Relaxed structures from a DFT study of CH adsorbed on Ir(111) precovered with 23.3 B per nm²

They can include metastable forms and reference structures, such as a clean host or a free molecule. Learned potentials proposed many of the starting structures, and made any amorphous part.

A slab (B24CHIr96), relaxed in rev-vdW-DF2 with the first 64 atoms held:
122
Lattice="10.9144 0 0 -5.4572 9.4522 0 0 0 27.5" pbc="T T F"
Ir 1.364 0.788 6
Ir 4.093 0.788 6
Ir 6.822 0.788 6
Ir 9.55 0.788 6
Ir 0 3.151 6
Ir 2.729 3.151 6
Ir 5.457 3.151 6
Ir 8.186 3.151 6
Ir -1.364 5.514 6
Ir 1.364 5.514 6
Ir 4.093 5.514 6
Ir 6.822 5.514 6
Ir -2.729 7.877 6
Ir 0 7.877 6
Ir 2.729 7.877 6
Ir 5.457 7.877 6
Ir 0 0 8.228
Ir 2.729 0 8.228
Ir 5.457 0 8.228
Ir 8.186 0 8.228
Ir -1.364 2.363 8.228
Ir 1.364 2.363 8.228
Ir 4.093 2.363 8.228
Ir 6.822 2.363 8.228
Ir -2.729 4.726 8.228
Ir 0 4.726 8.228
Ir 2.729 4.726 8.228
Ir 5.457 4.726 8.228
Ir -4.093 7.089 8.228
Ir -1.364 7.089 8.228
Ir 1.364 7.089 8.228
Ir 4.093 7.089 8.228
Ir 0 1.575 10.456
Ir 2.729 1.575 10.456
Ir 5.457 1.575 10.456
Ir 8.186 1.575 10.456
Ir -1.364 3.938 10.456
Ir 1.364 3.938 10.456
Ir 4.093 3.938 10.456
Ir 6.822 3.938 10.456
Ir -2.729 6.301 10.456
Ir 0 6.301 10.456
Ir 2.729 6.301 10.456
Ir 5.457 6.301 10.456
Ir -4.093 8.665 10.456
Ir -1.364 8.665 10.456
Ir 1.364 8.665 10.456
Ir 4.093 8.665 10.456
Ir 1.364 0.788 12.684
Ir 4.093 0.788 12.684
Ir 6.822 0.788 12.684
Ir 9.55 0.788 12.684
Ir 0 3.151 12.684
Ir 2.729 3.151 12.684
Ir 5.457 3.151 12.684
Ir 8.186 3.151 12.684
Ir -1.364 5.514 12.684
Ir 1.364 5.514 12.684
Ir 4.093 5.514 12.684
Ir 6.822 5.514 12.684
Ir -2.729 7.877 12.684
Ir 0 7.877 12.684
Ir 2.729 7.877 12.684
Ir 5.457 7.877 12.684
Ir 2.745 0.001 14.896
Ir 8.175 0.002 14.89
Ir 1.373 2.368 14.892
Ir 4.1 2.353 14.87
Ir 6.831 2.373 14.941
Ir 9.536 2.358 14.9
Ir 0 4.731 14.896
Ir 2.728 4.733 14.854
Ir 5.466 4.728 14.861
Ir 8.168 4.72 14.882
Ir -1.347 7.092 14.927
Ir 1.355 7.084 14.937
Ir 4.113 7.091 14.912
Ir 6.811 7.079 14.903
Ir 0.018 9.444 14.909
Ir 5.461 9.438 14.9
Ir 4.081 3.954 17.003
Ir -0.001 1.555 17.091
Ir -1.311 3.874 17.145
Ir -2.714 6.345 17.077
Ir -4.074 8.643 17.123
Ir 8.192 1.544 17.176
Ir 2.711 1.616 17.233
Ir 1.386 3.908 17.205
Ir 2.771 6.278 17.173
Ir 4.132 8.613 17.243
Ir 1.328 8.662 17.229
Ir 5.468 1.57 17.254
Ir 5.489 6.349 17.317
Ir -1.345 8.699 17.303
Ir 6.863 3.944 17.383
Ir 0.01 6.282 17.487
B -2.564 4.832 18.518
B 1.41 0.843 18.749
B 9.515 0.888 18.738
B 5.403 3.148 18.687
B 5.317 4.829 18.668
B 2.634 4.758 18.82
B 2.748 9.276 18.772
B 4.032 2.046 18.911
B 0.01 3.399 18.9
B -2.448 7.822 18.935
B 3.091 0.351 19.003
B -0.873 4.904 19.017
B 0.876 4.942 19.039
B -1.763 6.35 19.022
B 1.74 6.423 19.034
B 3.299 7.45 18.995
B 4.805 0.475 19.073
B 4.947 7.417 19.154
B 0.006 1.787 19.317
B 3.991 3.837 19.276
B 0.629 9.012 19.345
B -3.771 8.717 19.381
B 1.857 8.061 19.591
B 0.014 0.283 19.872
C 5.814 8.283 20.199
H 5.889 7.913 21.228

A slab (B24CHIr96), relaxed in rev-vdW-DF2 with the first 64 atoms held:
122
Lattice="10.9144 0 0 -5.4572 9.4522 0 0 0 27.5" pbc="T T F"
Ir 1.364 0.788 6
Ir 4.093 0.788 6
Ir 6.822 0.788 6
Ir 9.55 0.788 6
Ir 0 3.151 6
Ir 2.729 3.151 6
Ir 5.457 3.151 6
Ir 8.186 3.151 6
Ir -1.364 5.514 6
Ir 1.364 5.514 6
Ir 4.093 5.514 6
Ir 6.822 5.514 6
Ir -2.729 7.877 6
Ir 0 7.877 6
Ir 2.729 7.877 6
Ir 5.457 7.877 6
Ir 0 0 8.228
Ir 2.729 0 8.228
Ir 5.457 0 8.228
Ir 8.186 0 8.228
Ir -1.364 2.363 8.228
Ir 1.364 2.363 8.228
Ir 4.093 2.363 8.228
Ir 6.822 2.363 8.228
Ir -2.729 4.726 8.228
Ir 0 4.726 8.228
Ir 2.729 4.726 8.228
Ir 5.457 4.726 8.228
Ir -4.093 7.089 8.228
Ir -1.364 7.089 8.228
Ir 1.364 7.089 8.228
Ir 4.093 7.089 8.228
Ir 0 1.575 10.456
Ir 2.729 1.575 10.456
Ir 5.457 1.575 10.456
Ir 8.186 1.575 10.456
Ir -1.364 3.938 10.456
Ir 1.364 3.938 10.456
Ir 4.093 3.938 10.456
Ir 6.822 3.938 10.456
Ir -2.729 6.301 10.456
Ir 0 6.301 10.456
Ir 2.729 6.301 10.456
Ir 5.457 6.301 10.456
Ir -4.093 8.665 10.456
Ir -1.364 8.665 10.456
Ir 1.364 8.665 10.456
Ir 4.093 8.665 10.456
Ir 1.364 0.788 12.684
Ir 4.093 0.788 12.684
Ir 6.822 0.788 12.684
Ir 9.55 0.788 12.684
Ir 0 3.151 12.684
Ir 2.729 3.151 12.684
Ir 5.457 3.151 12.684
Ir 8.186 3.151 12.684
Ir -1.364 5.514 12.684
Ir 1.364 5.514 12.684
Ir 4.093 5.514 12.684
Ir 6.822 5.514 12.684
Ir -2.729 7.877 12.684
Ir 0 7.877 12.684
Ir 2.729 7.877 12.684
Ir 5.457 7.877 12.684
Ir 8.177 0.002 14.873
Ir -1.359 2.361 14.862
Ir 1.383 2.365 14.867
Ir 4.103 2.357 14.851
Ir 6.83 2.373 14.926
Ir 0.003 4.745 14.908
Ir 2.719 4.743 14.876
Ir 5.468 4.746 14.883
Ir 8.184 4.726 14.896
Ir -4.081 7.079 14.916
Ir -1.36 7.085 14.948
Ir 1.357 7.074 14.921
Ir 4.097 7.099 14.928
Ir -5.45 9.44 14.87
Ir -2.715 9.445 14.898
Ir 0.008 9.432 14.93
Ir 0.028 1.575 17.028
Ir 4.08 3.931 17.01
Ir 2.735 1.589 17.139
Ir 8.183 1.56 17.12
Ir -1.306 3.855 17.122
Ir 1.399 3.873 17.217
Ir 2.732 6.244 17.216
Ir -2.697 6.315 17.166
Ir 1.326 8.611 17.193
Ir 4.097 8.616 17.212
Ir -4.063 8.665 17.203
Ir 5.5 1.52 17.286
Ir 6.849 3.913 17.327
Ir 5.45 6.345 17.398
Ir -1.39 8.735 17.367
Ir -0.027 6.245 18.095
B -2.594 4.653 18.544
B 5.32 4.752 18.64
B 2.678 9.42 18.615
B 9.539 0.893 18.673
B 5.468 3.089 18.7
B 4.097 2.06 18.879
B 0.063 3.121 18.924
B 2.664 4.635 18.905
B -0.028 8.102 18.868
B 5.489 9.184 18.879
B 1.546 0.649 18.954
B 3.152 0.617 19.029
B -0.908 4.583 19.103
B 4.592 7.539 19.087
B 6.29 7.566 19.06
B 4.837 0.425 19.162
B 0.91 4.678 19.153
B 1.836 6.196 19.159
B 0.074 1.454 19.285
B 4.057 3.778 19.293
B -1.84 6.062 19.26
B -3.132 6.996 19.314
B 2.973 7.47 19.411
B 1.647 8.593 19.611
C 0.272 9.006 20.136
H -0.116 8.725 21.12

A slab (B24CHIr96), relaxed in rev-vdW-DF2 with the first 64 atoms held:
122
Lattice="10.9144 0 0 -5.4572 9.4522 0 0 0 27.5" pbc="T T F"
Ir 1.364 0.788 6
Ir 4.093 0.788 6
Ir 6.822 0.788 6
Ir 9.55 0.788 6
Ir 0 3.151 6
Ir 2.729 3.151 6
Ir 5.457 3.151 6
Ir 8.186 3.151 6
Ir -1.364 5.514 6
Ir 1.364 5.514 6
Ir 4.093 5.514 6
Ir 6.822 5.514 6
Ir -2.729 7.877 6
Ir 0 7.877 6
Ir 2.729 7.877 6
Ir 5.457 7.877 6
Ir 0 0 8.228
Ir 2.729 0 8.228
Ir 5.457 0 8.228
Ir 8.186 0 8.228
Ir -1.364 2.363 8.228
Ir 1.364 2.363 8.228
Ir 4.093 2.363 8.228
Ir 6.822 2.363 8.228
Ir -2.729 4.726 8.228
Ir 0 4.726 8.228
Ir 2.729 4.726 8.228
Ir 5.457 4.726 8.228
Ir -4.093 7.089 8.228
Ir -1.364 7.089 8.228
Ir 1.364 7.089 8.228
Ir 4.093 7.089 8.228
Ir 0 1.575 10.456
Ir 2.729 1.575 10.456
Ir 5.457 1.575 10.456
Ir 8.186 1.575 10.456
Ir -1.364 3.938 10.456
Ir 1.364 3.938 10.456
Ir 4.093 3.938 10.456
Ir 6.822 3.938 10.456
Ir -2.729 6.301 10.456
Ir 0 6.301 10.456
Ir 2.729 6.301 10.456
Ir 5.457 6.301 10.456
Ir -4.093 8.665 10.456
Ir -1.364 8.665 10.456
Ir 1.364 8.665 10.456
Ir 4.093 8.665 10.456
Ir 1.364 0.788 12.684
Ir 4.093 0.788 12.684
Ir 6.822 0.788 12.684
Ir 9.55 0.788 12.684
Ir 0 3.151 12.684
Ir 2.729 3.151 12.684
Ir 5.457 3.151 12.684
Ir 8.186 3.151 12.684
Ir -1.364 5.514 12.684
Ir 1.364 5.514 12.684
Ir 4.093 5.514 12.684
Ir 6.822 5.514 12.684
Ir -2.729 7.877 12.684
Ir 0 7.877 12.684
Ir 2.729 7.877 12.684
Ir 5.457 7.877 12.684
Ir 2.748 0.011 14.899
Ir 5.45 0.008 14.896
Ir 8.177 0.004 14.891
Ir 4.105 2.345 14.879
Ir 1.38 2.367 14.913
Ir 6.831 2.381 14.947
Ir 9.545 2.356 14.891
Ir 0.006 4.729 14.9
Ir 2.733 4.741 14.869
Ir 5.47 4.729 14.862
Ir 8.174 4.726 14.857
Ir -1.35 7.098 14.939
Ir 1.355 7.086 14.913
Ir 4.108 7.104 14.95
Ir 6.807 7.089 14.894
Ir -5.45 9.447 14.886
Ir 4.09 3.916 17.029
Ir 0.022 1.563 17.088
Ir -1.331 3.854 17.129
Ir -2.744 6.33 17.066
Ir 1.323 8.636 17.128
Ir -4.047 8.66 17.067
Ir 8.148 1.544 17.194
Ir 2.71 1.579 17.209
Ir 1.385 3.895 17.248
Ir 2.748 6.301 17.227
Ir 5.48 1.556 17.25
Ir 6.853 3.892 17.276
Ir 5.469 6.309 17.319
Ir 4.126 8.619 17.34
Ir -1.361 8.627 17.408
Ir -0.049 6.251 17.451
B -2.635 4.777 18.486
B 5.45 4.598 18.573
B 4.1 2.454 18.708
B 2.634 9.37 18.732
B 9.427 0.987 18.814
B 0.106 0.091 18.881
B -0.049 3.351 18.876
B 2.522 4.914 18.851
B -0.947 4.88 19.016
B 0.794 4.949 19.048
B -1.863 6.32 19.024
B 1.508 6.552 18.964
B -2.659 7.748 18.986
B 0.159 9.084 18.998
B 4.513 0.79 19.067
B 3.067 7.63 19.15
B 5.346 7.67 19.084
B 4.318 5.717 19.234
B 2.957 1.303 19.345
B 3.952 4.036 19.268
B -4.061 8.579 19.314
B -0.07 1.746 19.385
B 1.5 8.245 19.39
B 1.421 0.9 19.549
C 4.237 7.046 20.032
H 4.233 7.113 21.124

A slab (B24Ir96), relaxed in rev-vdW-DF2 with the first 64 atoms held:
120
Lattice="10.9144 0 0 -5.4572 9.4522 0 0 0 27.5" pbc="T T F"
Ir 1.364 0.788 6
Ir 4.093 0.788 6
Ir 6.822 0.788 6
Ir 9.55 0.788 6
Ir 0 3.151 6
Ir 2.729 3.151 6
Ir 5.457 3.151 6
Ir 8.186 3.151 6
Ir -1.364 5.514 6
Ir 1.364 5.514 6
Ir 4.093 5.514 6
Ir 6.822 5.514 6
Ir -2.729 7.877 6
Ir 0 7.877 6
Ir 2.729 7.877 6
Ir 5.457 7.877 6
Ir 0 0 8.228
Ir 2.729 0 8.228
Ir 5.457 0 8.228
Ir 8.186 0 8.228
Ir -1.364 2.363 8.228
Ir 1.364 2.363 8.228
Ir 4.093 2.363 8.228
Ir 6.822 2.363 8.228
Ir -2.729 4.726 8.228
Ir 0 4.726 8.228
Ir 2.729 4.726 8.228
Ir 5.457 4.726 8.228
Ir -4.093 7.089 8.228
Ir -1.364 7.089 8.228
Ir 1.364 7.089 8.228
Ir 4.093 7.089 8.228
Ir 0 1.575 10.456
Ir 2.729 1.575 10.456
Ir 5.457 1.575 10.456
Ir 8.186 1.575 10.456
Ir -1.364 3.938 10.456
Ir 1.364 3.938 10.456
Ir 4.093 3.938 10.456
Ir 6.822 3.938 10.456
Ir -2.729 6.301 10.456
Ir 0 6.301 10.456
Ir 2.729 6.301 10.456
Ir 5.457 6.301 10.456
Ir -4.093 8.665 10.456
Ir -1.364 8.665 10.456
Ir 1.364 8.665 10.456
Ir 4.093 8.665 10.456
Ir 1.364 0.788 12.684
Ir 4.093 0.788 12.684
Ir 6.822 0.788 12.684
Ir 9.55 0.788 12.684
Ir 0 3.151 12.684
Ir 2.729 3.151 12.684
Ir 5.457 3.151 12.684
Ir 8.186 3.151 12.684
Ir -1.364 5.514 12.684
Ir 1.364 5.514 12.684
Ir 4.093 5.514 12.684
Ir 6.822 5.514 12.684
Ir -2.729 7.877 12.684
Ir 0 7.877 12.684
Ir 2.729 7.877 12.684
Ir 5.457 7.877 12.684
Ir 2.747 0.007 14.907
Ir 8.171 0.002 14.911
Ir 4.109 2.345 14.87
Ir 1.369 2.374 14.887
Ir 6.839 2.382 14.939
Ir 9.547 2.357 14.89
Ir 0.003 4.732 14.9
Ir 2.728 4.74 14.865
Ir 5.472 4.726 14.857
Ir 8.18 4.724 14.862
Ir 1.345 7.093 14.935
Ir 4.099 7.101 14.896
Ir 6.818 7.09 14.897
Ir -5.449 9.447 14.888
Ir -0.006 9.449 14.932
Ir -1.347 7.101 14.953
Ir 4.091 3.9 17.023
Ir 0.035 1.572 17.064
Ir 2.736 1.605 17.12
Ir -1.32 3.861 17.136
Ir -2.732 6.339 17.077
Ir -4.066 8.644 17.111
Ir 5.478 1.585 17.221
Ir 8.155 1.562 17.197
Ir 1.388 3.898 17.24
Ir 2.726 6.286 17.236
Ir 5.487 6.298 17.199
Ir 1.292 8.649 17.233
Ir 6.858 3.9 17.287
Ir 4.126 8.627 17.291
Ir -0.067 6.282 17.508
Ir -1.411 8.738 17.631
B -2.62 4.777 18.499
B 5.438 4.628 18.564
B 9.465 0.987 18.782
B 4.081 2.395 18.789
B 2.67 9.368 18.754
B 0.032 0.003 18.92
B -0.008 3.303 18.866
B 2.515 4.873 18.892
B 4.2 5.851 18.914
B -0.937 4.846 19.026
B -1.843 6.319 19.037
B 1.503 6.542 19.005
B 3.263 7.507 18.98
B 5.099 7.509 18.973
B -2.783 7.663 19.049
B 4.777 0.796 19.147
B 3.072 0.909 19.097
B 0.797 4.931 19.058
B 0.055 1.676 19.334
B 3.985 4.082 19.27
B 0.487 9.151 19.292
B -4.286 8.312 19.379
B 1.473 0.646 19.482
B 1.75 8.156 19.536
